Relaxed crystal structures

HgGa2Se4 (I-4), relaxed in r2SCANh:
{"group": "I-4", "cell": {"a": 5.798, "c": 10.828}, "sites": [["Hg", "2a", 0, 0, 0], ["Ga", "2b", 0, 0, 0.5], ["Ga", "2c", 0, 0.5, 0.25], ["Se", "8g", 0.2264, 0.2359, 0.6383]]}

LiGaSe2 (Pna21), relaxed in r2SCAN:
{"group": "Pna2_1", "cell": {"a": 6.883, "b": 8.274, "c": 6.594}, "sites": [["Li", "4a", 0.0889, 0.1213, 0], ["Ga", "4a", 0.0735, 0.6259, 0.0028], ["Se", "4a", 0.0655, 0.6189, 0.37], ["Se", "4a", 0.0932, 0.1345, 0.3865]]}

Ga2TeS2 (I41md), relaxed in r2SCAN:
{"group": "I4_1md", "cell": {"a": 7.144, "c": 10.24}, "sites": [["Ga", "8b", 0, 0.2222, 0], ["Te", "4a", 0, 0, 0.5916], ["S", "8b", 0, 0.2608, 0.2228]]}

ZnGa2Se4 (I-4), relaxed in r2SCAN:
{"group": "I-4", "cell": {"a": 5.567, "c": 10.938}, "sites": [["Zn", "2a", 0, 0, 0], ["Ga", "2b", 0, 0, 0.5], ["Ga", "2c", 0, 0.5, 0.25], ["Se", "8g", 0.2361, 0.2571, 0.6323]]}
